Relaxed structures from a DFT study of H on C's site in SiC (P63mc)

They can include metastable forms and reference structures, such as a clean host or a free molecule. Learned potentials proposed many of the starting structures, and made any amorphous part.

A periodic cell (C47HSi48, charge -2, net moment 1 μB), relaxed in HSE06:
96
Lattice="0 0 10.0772 9.2335 5.3309 0 0 10.6619 0" pbc="T T T"
Si 0.05 0.052 0.03
Si 1.554 2.669 0.013
Si 4.629 2.681 0.013
Si 0.009 5.34 0.009
Si 3.085 5.348 0.014
Si 6.186 5.348 0.023
Si 1.531 8.026 0.013
Si 4.622 8.012 0.009
Si 7.707 7.989 0.01
Si 3.079 10.685 0.015
Si 6.166 10.671 0.014
Si 7.719 13.358 0.023
H 8.562 4.956 1.357
C 1.561 2.686 1.894
C 4.623 2.676 1.897
C 0.001 5.335 1.895
C 3.069 5.349 1.898
C 6.13 5.335 1.911
C 1.522 8.022 1.892
C 4.615 8.006 1.895
C 7.703 7.979 1.89
C 3.091 10.68 1.897
C 6.156 10.653 1.898
C 7.676 13.304 1.91
Si 0.047 1.604 2.459
Si 3.081 1.786 2.513
Si 1.535 4.441 2.518
Si 4.61 4.457 2.525
Si 3.061 7.139 2.519
Si 6.165 7.102 2.52
Si 4.603 9.781 2.518
Si 7.706 9.753 2.518
Si 1.395 9.903 2.48
Si 6.157 12.433 2.525
Si 9.228 12.458 2.521
Si 7.719 15.112 2.574
C 0.009 1.785 4.419
C 3.081 1.786 4.416
C 4.607 4.448 4.423
C 1.538 4.454 4.416
C 3.079 7.118 4.417
C 6.159 7.111 4.42
C 1.547 9.785 4.429
C 4.621 9.777 4.416
C 7.698 9.779 4.415
C 6.151 12.438 4.423
C 9.232 12.45 4.421
C 7.664 4.431 4.476
Si -0.001 0.005 5.027
Si 1.531 2.671 5.028
Si 4.615 2.671 5.043
Si 0.002 5.342 5.038
Si 3.074 5.342 5.04
Si 1.544 8.022 5.03
Si 4.622 8.002 5.038
Si 7.715 7.996 5.025
Si 3.075 10.663 5.031
Si 6.158 10.663 5.04
Si 6.149 5.33 5.053
Si 7.686 13.331 5.055
C 0.006 0.012 6.924
C 1.548 2.684 6.919
C 4.624 2.677 6.936
C 0.005 5.341 6.932
C 3.082 5.345 6.933
C 6.149 5.343 6.937
C 1.548 8.006 6.923
C 4.622 8.006 6.932
C 7.701 8.011 6.918
C 3.093 10.673 6.921
C 6.164 10.67 6.933
C 7.697 13.327 6.939
Si 1.553 0.904 7.545
Si 0.008 3.56 7.56
Si 3.083 3.566 7.567
Si 6.167 3.567 7.571
Si 1.544 6.236 7.566
Si 4.623 6.232 7.575
Si 7.701 6.233 7.554
Si 0.009 8.898 7.558
Si 3.082 8.9 7.561
Si 6.166 8.892 7.564
Si 4.624 11.56 7.568
Si 7.703 11.56 7.575
C 1.586 0.924 9.407
C 7.698 6.245 9.419
C 0.017 8.897 9.427
C 0.012 3.564 9.457
C 3.093 3.575 9.46
C 6.17 3.57 9.466
C 1.548 6.235 9.459
C 4.628 6.233 9.467
C 3.086 8.903 9.458
C 6.166 8.898 9.458
C 4.634 11.565 9.462
C 7.706 11.565 9.467

A periodic cell (C47HSi48, charge -3), relaxed in HSE06:
96
Lattice="0 0 10.0772 9.2335 5.3309 0 0 10.6619 0" pbc="T T T"
Si 1.542 2.654 0.02
Si 4.62 2.676 0.007
Si 0.001 5.33 0.007
Si 3.075 5.335 0.012
Si 6.163 5.348 0.012
Si 1.524 8.02 0.023
Si 4.614 8.008 0.006
Si 7.689 7.986 0.02
Si 3.069 10.679 0.009
Si 6.159 10.671 0.012
Si 7.713 13.354 0.022
Si 9.225 5.408 0.171
H 0.034 9.775 1.592
C 1.537 2.663 1.887
C -0.001 5.329 1.891
C 3.065 5.325 1.895
C 6.11 5.339 1.89
C 1.557 7.992 1.904
C 4.612 8.001 1.891
C 7.693 7.991 1.889
C 3.116 10.666 1.886
C 6.168 10.661 1.895
C 4.62 13.328 1.891
C 7.687 13.33 1.902
Si 9.231 6.769 2.387
Si 3.06 1.776 2.501
Si 1.526 4.411 2.507
Si 4.611 4.445 2.51
Si 7.79 4.568 2.493
Si 0.001 7.128 2.512
Si 3.07 7.113 2.515
Si 6.166 7.106 2.502
Si 7.706 9.743 2.51
Si 4.614 9.778 2.51
Si 1.448 9.889 2.503
Si 6.169 12.447 2.513
C 1.537 4.441 4.411
C 4.609 4.437 4.411
C 7.675 4.431 4.446
C 0 7.11 4.418
C 3.083 7.103 4.417
C 6.157 7.104 4.409
C 9.23 7.101 4.41
C 1.555 9.761 4.447
C 4.624 9.771 4.412
C 7.698 9.772 4.412
C 3.073 12.434 4.409
C 6.152 12.434 4.415
Si 1.51 2.65 5.014
Si 0.002 5.332 5.031
Si 3.075 5.327 5.032
Si 6.16 5.319 5.031
Si 9.231 5.334 5.019
Si 1.547 8.005 5.037
Si 4.624 7.993 5.031
Si 7.72 7.982 5.016
Si 3.073 10.65 5.032
Si 6.161 10.658 5.032
Si 4.611 13.322 5.028
Si 7.688 13.338 5.035
C 1.54 2.667 6.917
C 4.617 2.667 6.923
C 0.001 5.332 6.927
C 3.076 5.331 6.926
C 6.146 5.333 6.923
C 9.232 5.33 6.924
C 1.539 7.994 6.931
C 4.617 7.999 6.925
C 7.691 8.001 6.917
C 3.085 10.664 6.924
C 6.158 10.666 6.926
C 7.695 13.326 6.93
Si 1.535 0.888 7.564
Si 0.001 3.548 7.557
Si 3.073 3.551 7.56
Si 6.16 3.559 7.561
Si 1.538 6.225 7.566
Si 4.618 6.223 7.563
Si 7.696 6.221 7.561
Si 0.001 8.897 7.579
Si 3.075 8.89 7.56
Si 6.161 8.885 7.56
Si 4.616 11.553 7.563
Si 7.699 11.557 7.566
C 1.562 0.907 9.426
C 7.668 6.243 9.421
C 0.003 8.902 9.449
C 0 3.554 9.454
C 3.082 3.565 9.45
C 6.158 3.565 9.456
C 1.54 6.226 9.457
C 4.608 6.23 9.454
C 3.079 8.895 9.454
C 6.153 8.901 9.451
C 4.625 11.561 9.454
C 7.698 11.557 9.457

A periodic cell (C47HSi48, charge -1, net moment 2 μB), relaxed in HSE06:
96
Lattice="0 0 10.0772 9.2335 5.3309 0 0 10.6619 0" pbc="T T T"
Si 1.549 2.676 0.025
Si 4.627 2.678 0.013
Si 0.009 5.34 0.012
Si 3.083 5.345 0.015
Si 6.166 5.347 0.011
Si 1.542 8.014 0.014
Si 4.623 8.011 0.011
Si 7.706 8.002 0.016
Si 3.085 10.675 0.023
Si 6.164 10.671 0.016
Si 7.707 13.339 0.011
H 8.544 4.938 1.314
C 1.56 2.682 1.905
C 4.63 2.68 1.899
C 0.011 5.337 1.899
C 3.075 5.349 1.9
C 6.128 5.347 1.9
C 1.539 8.014 1.895
C 4.62 8.013 1.898
C 7.702 7.998 1.897
C 3.1 10.682 1.904
C 6.165 10.661 1.901
C 7.689 13.311 1.9
Si 0.035 1.684 2.513
Si 3.09 1.791 2.525
Si 1.545 4.444 2.528
Si 7.664 4.435 2.536
Si 4.607 4.456 2.528
Si 0.007 7.123 2.522
Si 3.075 7.134 2.522
Si 6.165 7.119 2.525
Si 4.617 9.787 2.527
Si 7.71 9.769 2.524
Si 1.471 9.863 2.51
Si 6.159 12.436 2.526
C 0.016 1.797 4.438
C 3.085 1.788 4.425
C 1.546 4.456 4.424
C 4.619 4.453 4.423
C 7.697 4.452 4.434
C 0.008 7.122 4.42
C 3.085 7.12 4.419
C 6.165 7.121 4.422
C 1.556 9.788 4.435
C 4.625 9.783 4.424
C 7.703 9.786 4.42
C 6.16 12.445 4.422
Si 0.015 0.016 5.037
Si 1.544 2.679 5.048
Si 4.623 2.676 5.045
Si 0.009 5.344 5.043
Si 3.084 5.345 5.045
Si 6.159 5.343 5.043
Si 1.552 8.018 5.036
Si 4.625 8.007 5.043
Si 7.714 8.008 5.038
Si 3.084 10.669 5.046
Si 6.164 10.67 5.045
Si 7.7 13.336 5.042
C 0.006 0.011 6.932
C 1.553 2.68 6.94
C 4.626 2.676 6.936
C 0.009 5.342 6.934
C 3.085 5.344 6.936
C 6.16 5.343 6.93
C 1.55 8.004 6.925
C 4.624 8.009 6.935
C 7.703 8.014 6.927
C 3.089 10.675 6.938
C 6.163 10.671 6.935
C 7.699 13.333 6.929
Si 0.01 8.89 7.549
Si 1.548 0.9 7.565
Si 0.011 3.564 7.568
Si 3.09 3.567 7.573
Si 6.166 3.567 7.565
Si 1.547 6.234 7.568
Si 4.625 6.233 7.568
Si 7.699 6.238 7.552
Si 3.083 8.898 7.567
Si 6.166 8.894 7.569
Si 4.626 11.562 7.573
Si 7.703 11.559 7.568
C 7.688 6.246 9.429
C 0.012 8.875 9.427
C 1.558 0.907 9.459
C 0.012 3.564 9.464
C 3.09 3.568 9.466
C 6.168 3.568 9.462
C 1.548 6.231 9.462
C 4.623 6.233 9.461
C 3.086 8.899 9.463
C 6.165 8.898 9.462
C 4.629 11.563 9.466
C 7.703 11.559 9.461
Si 9.231 5.335 10.028

A periodic cell (C47HSi48, charge +3), relaxed in DD-RSH-CAM:
96
Lattice="0 0 10.0772 9.2335 5.3309 0 0 10.6619 0" pbc="T T T"
C 1.543 2.656 1.877
C 4.612 2.663 1.887
C 3.071 5.338 1.878
C 6.161 5.342 1.875
C 1.517 8.006 1.876
C 4.619 7.994 1.886
C 7.691 7.973 1.875
C 3.07 10.672 1.878
C 6.155 10.652 1.878
C 9.232 10.666 1.887
C 7.705 13.326 1.876
H 0.113 10.715 2.092
Si 3.083 1.781 2.536
Si 4.587 4.43 2.532
Si 1.537 4.468 2.529
Si 3.094 7.101 2.531
Si 6.146 7.112 2.537
Si 4.636 9.76 2.53
Si 7.696 9.792 2.531
Si 6.129 12.419 2.532
Si 9.232 12.429 2.537
Si 0.005 1.979 2.6
Si 7.46 4.307 2.622
Si 1.711 9.681 2.598
C -0.001 1.777 4.423
C 3.079 1.778 4.418
C 1.537 4.443 4.413
C 4.612 4.442 4.415
C 7.688 4.439 4.423
C 3.076 7.108 4.414
C 6.151 7.109 4.418
C 1.538 9.774 4.423
C 4.615 9.773 4.414
C 7.693 9.773 4.415
C 6.152 12.436 4.415
C 9.232 12.435 4.418
Si 0.001 0 5.034
Si 1.561 2.679 5.048
Si 4.619 2.667 5.048
Si 3.075 5.332 5.045
Si 1.538 7.972 5.047
Si 4.611 7.999 5.047
Si 7.672 8.008 5.047
Si 3.1 10.675 5.048
Si 6.154 10.659 5.046
Si 9.232 10.656 5.047
Si 6.127 5.347 5.051
Si 7.694 13.295 5.051
C -0.001 0 6.924
C 1.539 2.672 6.926
C 4.616 2.665 6.929
C 3.076 5.331 6.928
C 6.149 5.328 6.928
C 1.543 7.994 6.926
C 4.616 7.995 6.928
C 7.694 8.001 6.926
C 3.083 10.659 6.926
C 6.155 10.661 6.928
C 9.232 10.662 6.928
C 7.689 13.323 6.928
Si 1.564 0.903 7.51
Si 7.672 6.233 7.511
Si 0.001 8.858 7.511
Si 6.149 3.55 7.554
Si 0 3.561 7.554
Si 3.084 3.559 7.558
Si 1.539 6.212 7.557
Si 4.609 6.222 7.558
Si 3.084 8.882 7.554
Si 6.149 8.889 7.557
Si 7.693 11.541 7.558
Si 4.624 11.553 7.558
C 1.556 0.899 9.447
C 0 3.559 9.45
C 6.151 3.551 9.45
C 7.681 6.227 9.448
C 0 8.869 9.448
C 3.083 8.883 9.45
C 3.076 3.554 9.454
C 1.539 6.224 9.453
C 4.621 6.218 9.454
C 6.159 8.883 9.453
C 4.615 11.549 9.454
C 7.695 11.554 9.454
Si 0.002 0.001 9.658
Si 1.533 2.687 10.06
Si 4.609 2.661 10.071
Si 0 5.339 10.071
Si 3.076 5.333 10.064
Si 6.141 5.316 10.057
Si 1.557 7.992 10.059
Si 4.623 7.993 10.071
Si 7.699 8.015 10.059
Si 3.092 10.647 10.061
Si 6.156 10.66 10.065
Si 7.674 13.323 10.057

A periodic cell (C47HSi48, charge +2, net moment 1 μB), relaxed in DD-RSH-CAM:
96
Lattice="0 0 10.0772 9.2335 5.3309 0 0 10.6619 0" pbc="T T T"
Si 1.535 2.677 0.004
Si 4.615 2.665 0.001
Si 0 5.335 0
Si 4.62 7.995 0
Si 3.086 10.653 0.003
H 8.74 15.703 1.484
C 1.577 2.688 1.893
C 4.626 2.672 1.891
C 0.008 5.339 1.892
C 6.132 5.344 1.87
C 3.074 5.353 1.886
C 1.518 8.04 1.889
C 4.627 8 1.892
C 7.721 7.958 1.889
C 6.17 10.648 1.886
C 3.115 10.685 1.892
C 7.692 13.3 1.87
Si 3.103 1.793 2.542
Si 4.595 4.444 2.527
Si 7.537 4.352 2.504
Si 1.549 4.477 2.536
Si 0.001 7.11 2.532
Si 3.093 7.119 2.533
Si 6.158 7.11 2.531
Si 4.651 9.765 2.536
Si 7.712 9.781 2.533
Si 6.144 12.42 2.527
Si 0.063 1.954 2.623
Si 1.724 9.739 2.623
C 3.091 1.785 4.429
C 1.549 4.449 4.424
C 4.625 4.449 4.413
C 7.721 4.458 4.363
C 0.01 7.111 4.417
C 3.085 7.113 4.419
C 6.163 7.117 4.416
C 4.626 9.779 4.424
C 7.702 9.778 4.419
C 6.164 12.443 4.413
C 0.016 1.798 4.455
C 1.564 9.778 4.455
Si 0.015 0.009 5.033
Si 4.631 2.675 5.049
Si 0.008 5.332 5.048
Si 3.087 5.336 5.048
Si 6.156 5.345 5.028
Si 4.622 8.003 5.048
Si 6.164 10.668 5.048
Si 7.706 13.321 5.028
Si 1.572 2.684 5.07
Si 1.549 7.981 5.056
Si 7.686 8.014 5.056
Si 3.109 10.681 5.069
C 4.621 2.668 6.932
C 0.003 5.333 6.931
C 3.08 5.331 6.933
C 6.158 5.33 6.913
C 9.231 5.33 6.923
C 1.547 7.994 6.934
C 4.62 7.999 6.931
C 7.696 8.005 6.934
C 6.157 10.664 6.932
C 7.694 13.33 6.913
C 1.544 2.668 6.951
C 3.082 10.665 6.951
Si 6.158 3.555 7.549
Si 7.682 6.229 7.524
Si 0.001 8.869 7.524
Si 1.542 0.89 7.555
Si 0.003 3.562 7.565
Si 3.088 3.558 7.569
Si 1.542 6.216 7.565
Si 4.616 6.222 7.553
Si 3.086 8.884 7.565
Si 6.154 8.889 7.565
Si 7.696 11.548 7.554
Si 4.625 11.557 7.568
C 6.154 3.554 9.447
C 4.609 6.221 9.448
C 7.665 6.228 9.435
C 7.692 11.543 9.449
C 9.226 14.185 9.434
C 1.516 0.875 9.5
C 0.002 3.555 9.461
C 3.077 3.552 9.463
C 1.537 6.225 9.462
C 3.08 8.886 9.461
C 6.16 8.88 9.461
C 4.614 11.551 9.463
Si 9.174 5.296 9.864
Si 3.072 5.334 10.074
Si 6.129 5.326 10.055
Si 1.547 7.999 10.07
Si 7.701 8.003 10.07
Si 6.155 10.655 10.074
Si 7.676 13.307 10.055

A periodic cell (C47HSi48, charge +1), relaxed in DD-RSH-CAM:
96
Lattice="0 0 10.0772 9.2335 5.3309 0 0 10.6619 0" pbc="T T T"
Si 1.537 2.672 0.024
Si 4.619 2.667 0.006
Si 0.004 5.335 0.006
Si 3.071 5.338 0.005
Si 1.542 8.013 0.008
Si 4.622 7.998 0.006
Si 7.71 7.991 0.007
Si 3.082 10.658 0.024
Si 6.157 10.652 0.005
H 8.522 15.578 1.288
C 1.593 2.696 1.905
C 4.641 2.68 1.894
C 0.017 5.34 1.895
C 6.117 5.346 1.871
C 3.066 5.372 1.894
C 7.763 7.915 1.898
C 4.633 8.007 1.895
C 1.502 8.098 1.899
C 6.181 10.63 1.894
C 3.129 10.695 1.905
C 7.686 13.286 1.872
Si 3.118 1.801 2.536
Si 7.539 4.352 2.479
Si 1.55 4.465 2.536
Si 4.59 4.456 2.527
Si 0.009 7.122 2.528
Si 6.173 7.11 2.527
Si 3.075 7.158 2.531
Si 7.736 9.746 2.531
Si 4.64 9.773 2.536
Si 6.152 12.409 2.528
Si 0.145 1.745 2.605
Si 1.583 9.915 2.606
C 3.095 1.787 4.431
C 1.554 4.451 4.429
C 4.625 4.451 4.415
C 7.727 4.461 4.352
C 0.018 7.115 4.417
C 3.09 7.122 4.42
C 6.171 7.121 4.416
C 4.63 9.783 4.429
C 7.712 9.778 4.42
C 6.166 12.442 4.416
C 0.029 1.797 4.472
C 1.569 9.789 4.472
Si 0.025 0.015 5.046
Si 4.631 2.675 5.048
Si 0.016 5.336 5.047
Si 3.088 5.344 5.047
Si 6.162 5.348 5.018
Si 1.559 8 5.048
Si 4.629 8.008 5.047
Si 7.708 8.012 5.048
Si 6.171 10.665 5.046
Si 7.712 13.324 5.018
Si 1.568 2.682 5.071
Si 3.105 10.68 5.072
C 4.623 2.67 6.935
C 0.009 5.335 6.934
C 3.081 5.334 6.934
C 6.159 5.33 6.905
C 9.227 5.327 6.936
C 1.552 7.996 6.931
C 4.625 8.002 6.934
C 7.701 8.008 6.93
C 6.16 10.664 6.934
C 7.695 13.331 6.905
C 1.55 2.667 6.96
C 3.084 10.67 6.96
Si 6.16 3.557 7.547
Si 7.679 6.233 7.522
Si 0.004 8.864 7.522
Si 1.538 0.888 7.569
Si 0.007 3.561 7.571
Si 3.089 3.56 7.575
Si 1.545 6.224 7.569
Si 4.617 6.225 7.552
Si 3.087 8.888 7.571
Si 6.163 8.888 7.569
Si 7.699 11.548 7.553
Si 4.627 11.557 7.575
C 6.158 3.555 9.446
C 4.607 6.223 9.447
C 7.654 6.232 9.415
C 7.692 11.54 9.448
C 9.224 14.173 9.415
C 1.502 0.867 9.515
C 0.007 3.555 9.466
C 3.079 3.553 9.469
C 1.539 6.232 9.468
C 3.082 8.891 9.467
C 6.166 8.878 9.467
C 4.616 11.552 9.469
Si 9.145 5.28 9.874
Si 6.127 5.33 10.056
Si 7.679 13.303 10.056

A periodic cell (C47HSi48, net moment 1 μB), relaxed in DD-RSH-CAM:
96
Lattice="0 0 10.0772 9.2335 5.3309 0 0 10.6619 0" pbc="T T T"
Si 1.548 2.669 0.012
Si 4.625 2.671 0.006
Si 0.006 5.335 0.005
Si 3.076 5.343 0.007
Si 1.534 8.023 0.003
Si 4.623 8 0.005
Si 7.714 7.98 0.003
Si 3.084 10.669 0.012
Si 6.164 10.654 0.006
H 8.593 15.619 1.342
C 1.588 2.69 1.897
C 4.637 2.678 1.893
C 0.012 5.338 1.894
C 6.115 5.334 1.886
C 3.058 5.371 1.894
C 7.765 7.897 1.893
C 4.628 8.004 1.894
C 1.488 8.108 1.894
C 6.176 10.624 1.894
C 3.12 10.693 1.897
C 7.675 13.288 1.886
Si 3.115 1.799 2.527
Si 1.544 4.457 2.529
Si 4.594 4.458 2.525
Si 6.171 7.093 2.526
Si 3.063 7.164 2.526
Si 7.735 9.732 2.526
Si 4.63 9.771 2.529
Si 6.157 12.411 2.525
Si 9.228 12.459 2.526
Si 7.598 15.046 2.527
Si 0.152 1.681 2.577
Si 1.529 9.953 2.58
C 3.091 1.785 4.424
C 1.546 4.449 4.422
C 4.615 4.448 4.417
C 7.691 4.44 4.42
C 0.007 7.116 4.418
C 3.083 7.12 4.417
C 6.165 7.111 4.418
C 4.625 9.777 4.422
C 7.707 9.773 4.417
C 6.159 12.435 4.417
C 0.022 1.785 4.458
C 1.556 9.789 4.459
Si 4.626 2.671 5.045
Si 0.009 5.336 5.043
Si 3.081 5.341 5.042
Si 6.152 5.334 5.038
Si 1.55 8.005 5.04
Si 4.626 8.002 5.043
Si 7.708 8.002 5.04
Si 6.165 10.66 5.042
Si 7.695 13.323 5.039
Si 0.006 0.004 5.05
Si 1.557 2.676 5.057
Si 3.096 10.673 5.057
C 1.55 2.672 6.942
C 4.624 2.67 6.934
C 0.007 5.335 6.933
C 3.08 5.337 6.933
C 6.152 5.333 6.921
C 9.232 5.33 6.934
C 1.549 7.999 6.924
C 4.623 8 6.933
C 7.702 8.005 6.924
C 3.088 10.668 6.942
C 6.162 10.662 6.933
C 7.694 13.323 6.921
Si 7.686 6.229 7.534
Si 0.004 8.873 7.535
Si 1.546 0.893 7.558
Si 0.008 3.558 7.564
Si 3.087 3.561 7.569
Si 6.163 3.558 7.557
Si 1.544 6.228 7.566
Si 4.619 6.224 7.561
Si 3.085 8.89 7.564
Si 6.165 8.885 7.566
Si 7.7 11.549 7.562
Si 4.627 11.555 7.569
C 7.67 6.232 9.411
C 9.232 14.19 9.412
C 1.54 0.89 9.459
C 0.011 3.556 9.461
C 3.086 3.562 9.464
C 6.162 3.558 9.452
C 1.542 6.235 9.465
C 4.615 6.225 9.455
C 3.085 8.894 9.461
C 6.17 8.88 9.464
C 7.698 11.546 9.455
C 4.626 11.554 9.464
Si 9.197 5.312 9.953
Si 6.15 5.333 10.072
Si 7.693 13.322 10.072

A periodic cell (C47HSi48, charge -1), relaxed in DD-RSH-CAM:
96
Lattice="0 0 10.0772 9.2335 5.3309 0 0 10.6619 0" pbc="T T T"
Si 1.56 2.678 0.005
Si 4.629 2.682 0.011
Si 0.009 5.341 0.008
Si 6.172 5.343 0.013
Si 3.081 5.358 0.012
Si 1.527 8.042 0.009
Si 4.624 8.011 0.009
Si 7.714 7.983 -0.001
Si 3.08 10.685 0.013
Si 6.166 10.665 0.012
Si 7.706 13.346 0.014
H 8.636 4.987 1.382
C 1.59 2.701 1.891
C 4.635 2.68 1.896
C 0.009 5.337 1.896
C 6.138 5.328 1.903
C 3.062 5.379 1.898
C 7.76 7.894 1.886
C 4.623 8.008 1.896
C 1.474 8.114 1.895
C 6.165 10.624 1.897
C 3.09 10.691 1.901
C 7.668 13.284 1.901
Si 0.161 1.621 2.508
Si 3.108 1.8 2.52
Si 1.544 4.457 2.524
Si 4.609 4.465 2.527
Si 6.172 7.087 2.526
Si 3.053 7.174 2.525
Si 7.732 9.725 2.523
Si 4.609 9.776 2.525
Si 6.158 12.415 2.527
Si 9.219 12.462 2.527
Si 1.428 9.981 2.576
Si 7.681 15.055 2.577
C 0.019 1.776 4.425
C 3.088 1.789 4.42
C 1.541 4.455 4.418
C 4.607 4.451 4.421
C -0.001 7.121 4.425
C 3.076 7.126 4.418
C 6.161 7.109 4.421
C 4.622 9.778 4.42
C 7.704 9.772 4.415
C 6.154 12.434 4.422
C 7.663 4.426 4.477
C 1.551 9.791 4.462
Si 1.545 2.674 5.038
Si 4.622 2.674 5.045
Si 0.005 5.341 5.041
Si 3.075 5.346 5.041
Si 9.226 5.332 5.05
Si 1.543 8.017 5.043
Si 4.623 8.005 5.041
Si 7.714 7.995 5.027
Si 3.088 10.673 5.049
Si 6.162 10.661 5.041
Si 6.145 5.329 5.055
Si 7.684 13.325 5.061
C 0.002 0.012 6.934
C 1.55 2.685 6.924
C 4.624 2.677 6.936
C 0.006 5.342 6.934
C 3.081 5.348 6.934
C 6.146 5.342 6.933
C 1.547 8.008 6.93
C 4.623 8.007 6.934
C 7.704 8.011 6.915
C 3.094 10.674 6.931
C 6.164 10.669 6.934
C 7.696 13.325 6.941
Si 1.555 0.907 7.545
Si 7.69 6.235 7.54
Si 0.01 3.562 7.559
Si 3.086 3.57 7.566
Si 6.165 3.566 7.567
Si 1.543 6.238 7.57
Si 4.621 6.233 7.573
Si 0.004 8.892 7.554
Si 3.084 8.901 7.565
Si 6.168 8.891 7.564
Si 4.626 11.561 7.571
Si 7.702 11.556 7.574
C 1.573 0.921 9.414
C 7.677 6.246 9.403
C 0.005 8.898 9.427
C 0.014 3.564 9.457
C 3.093 3.58 9.461
C 6.167 3.568 9.461
C 1.543 6.247 9.468
C 4.623 6.236 9.466
C 3.086 8.905 9.463
C 6.171 8.893 9.462
C 4.632 11.565 9.467
C 7.704 11.56 9.466
Si 0.005 0.053 10.02

A periodic cell (C47HSi48, charge -2, net moment 1 μB), relaxed in DD-RSH-CAM:
96
Lattice="0 0 10.0772 9.2335 5.3309 0 0 10.6619 0" pbc="T T T"
Si 0.048 0.05 0.029
Si 1.554 2.669 0.013
Si 4.629 2.681 0.013
Si 0.009 5.34 0.009
Si 3.085 5.348 0.013
Si 6.186 5.348 0.022
Si 1.531 8.025 0.012
Si 4.622 8.012 0.009
Si 7.706 7.989 0.01
Si 3.079 10.685 0.015
Si 6.166 10.672 0.013
Si 7.718 13.357 0.022
H 8.564 4.957 1.359
C 1.562 2.686 1.894
C 4.624 2.677 1.897
C 0.002 5.334 1.895
C 3.069 5.349 1.897
C 6.13 5.336 1.911
C 1.521 8.021 1.892
C 4.615 8.007 1.895
C 7.701 7.979 1.889
C 3.091 10.681 1.897
C 6.156 10.653 1.897
C 7.677 13.304 1.909
Si 0.047 1.608 2.46
Si 3.083 1.787 2.513
Si 1.536 4.441 2.518
Si 4.61 4.458 2.524
Si 3.062 7.139 2.519
Si 6.164 7.103 2.52
Si 4.603 9.781 2.518
Si 7.706 9.754 2.518
Si 1.399 9.901 2.482
Si 6.157 12.433 2.524
Si 9.227 12.456 2.521
Si 7.716 15.111 2.572
C 0.009 1.785 4.42
C 3.081 1.786 4.416
C 4.608 4.448 4.423
C 1.538 4.454 4.416
C 3.079 7.118 4.417
C 6.159 7.111 4.421
C 1.547 9.785 4.429
C 4.621 9.777 4.416
C 7.698 9.779 4.415
C 6.151 12.438 4.423
C 9.232 12.45 4.422
C 7.665 4.431 4.475
Si -0.001 0.005 5.027
Si 1.532 2.671 5.029
Si 4.616 2.671 5.042
Si 0.002 5.342 5.038
Si 3.075 5.342 5.039
Si 1.544 8.022 5.03
Si 4.622 8.003 5.038
Si 7.715 7.997 5.026
Si 3.075 10.663 5.032
Si 6.158 10.664 5.039
Si 6.149 5.33 5.053
Si 7.686 13.331 5.055
C 0.006 0.012 6.925
C 1.548 2.683 6.92
C 4.624 2.677 6.935
C 0.005 5.341 6.932
C 3.082 5.344 6.932
C 6.149 5.343 6.936
C 1.547 8.005 6.923
C 4.622 8.006 6.932
C 7.7 8.011 6.919
C 3.093 10.672 6.922
C 6.164 10.67 6.932
C 7.697 13.327 6.939
Si 1.553 0.904 7.546
Si 0.008 3.56 7.56
Si 3.083 3.566 7.567
Si 6.167 3.567 7.57
Si 1.544 6.236 7.566
Si 4.623 6.232 7.574
Si 7.7 6.233 7.555
Si 0.009 8.897 7.559
Si 3.082 8.9 7.561
Si 6.166 8.892 7.564
Si 4.624 11.56 7.569
Si 7.703 11.56 7.575
C 1.585 0.924 9.408
C 7.698 6.245 9.42
C 0.017 8.896 9.428
C 0.012 3.563 9.458
C 3.093 3.575 9.46
C 6.17 3.57 9.466
C 1.549 6.235 9.459
C 4.628 6.234 9.467
C 3.085 8.903 9.458
C 6.166 8.899 9.458
C 4.634 11.565 9.462
C 7.706 11.565 9.467

A periodic cell (C47HSi48, charge -3), relaxed in DD-RSH-CAM:
96
Lattice="0 0 10.0772 9.2335 5.3309 0 0 10.6619 0" pbc="T T T"
Si 1.543 2.655 0.019
Si 4.62 2.676 0.007
Si 0.001 5.33 0.006
Si 3.075 5.335 0.011
Si 6.163 5.348 0.012
Si 1.524 8.019 0.022
Si 4.614 8.008 0.006
Si 7.688 7.987 0.019
Si 3.07 10.678 0.009
Si 6.158 10.672 0.011
Si 7.713 13.353 0.021
Si 9.225 5.406 0.17
H 0.034 9.779 1.595
C 1.538 2.663 1.887
C -0.001 5.328 1.891
C 3.066 5.324 1.895
C 6.111 5.34 1.89
C 1.557 7.991 1.903
C 4.611 8.001 1.891
C 7.692 7.991 1.889
C 3.115 10.667 1.886
C 6.167 10.661 1.895
C 4.621 13.328 1.891
C 7.687 13.33 1.901
Si 9.23 6.776 2.389
Si 3.061 1.776 2.501
Si 1.527 4.411 2.506
Si 4.611 4.445 2.51
Si 7.789 4.565 2.492
Si 0.001 7.126 2.512
Si 3.07 7.111 2.515
Si 6.164 7.107 2.502
Si 7.705 9.744 2.51
Si 4.614 9.778 2.51
Si 1.45 9.885 2.503
Si 6.169 12.446 2.513
C 1.537 4.441 4.41
C 4.61 4.438 4.411
C 7.676 4.432 4.445
C 0 7.111 4.418
C 3.083 7.103 4.417
C 6.157 7.104 4.41
C 9.23 7.101 4.41
C 1.554 9.761 4.447
C 4.623 9.771 4.411
C 7.698 9.772 4.412
C 3.072 12.434 4.409
C 6.152 12.434 4.414
Si 1.51 2.65 5.015
Si 0.002 5.332 5.03
Si 3.075 5.327 5.031
Si 6.16 5.319 5.031
Si 9.231 5.334 5.021
Si 1.548 8.005 5.037
Si 4.624 7.994 5.03
Si 7.72 7.983 5.017
Si 3.073 10.65 5.033
Si 6.161 10.659 5.031
Si 4.611 13.322 5.028
Si 7.688 13.339 5.035
C 1.54 2.667 6.917
C 4.617 2.667 6.923
C 0.001 5.332 6.927
C 3.077 5.331 6.926
C 6.146 5.333 6.923
C 9.232 5.33 6.926
C 1.539 7.993 6.93
C 4.617 7.999 6.925
C 7.691 8.001 6.918
C 3.084 10.664 6.924
C 6.158 10.666 6.926
C 7.695 13.325 6.93
Si 1.536 0.888 7.565
Si 0.001 3.548 7.557
Si 3.074 3.551 7.56
Si 6.16 3.559 7.56
Si 1.539 6.225 7.566
Si 4.618 6.223 7.563
Si 7.696 6.221 7.562
Si 0.002 8.897 7.579
Si 3.075 8.89 7.56
Si 6.161 8.886 7.56
Si 4.615 11.553 7.563
Si 7.7 11.557 7.566
C 1.562 0.907 9.428
C 7.669 6.243 9.423
C 0.003 8.901 9.45
C 0 3.553 9.454
C 3.083 3.565 9.45
C 6.159 3.565 9.456
C 1.54 6.225 9.457
C 4.609 6.231 9.454
C 3.078 8.895 9.454
C 6.152 8.901 9.451
C 4.625 11.562 9.454
C 7.698 11.556 9.457
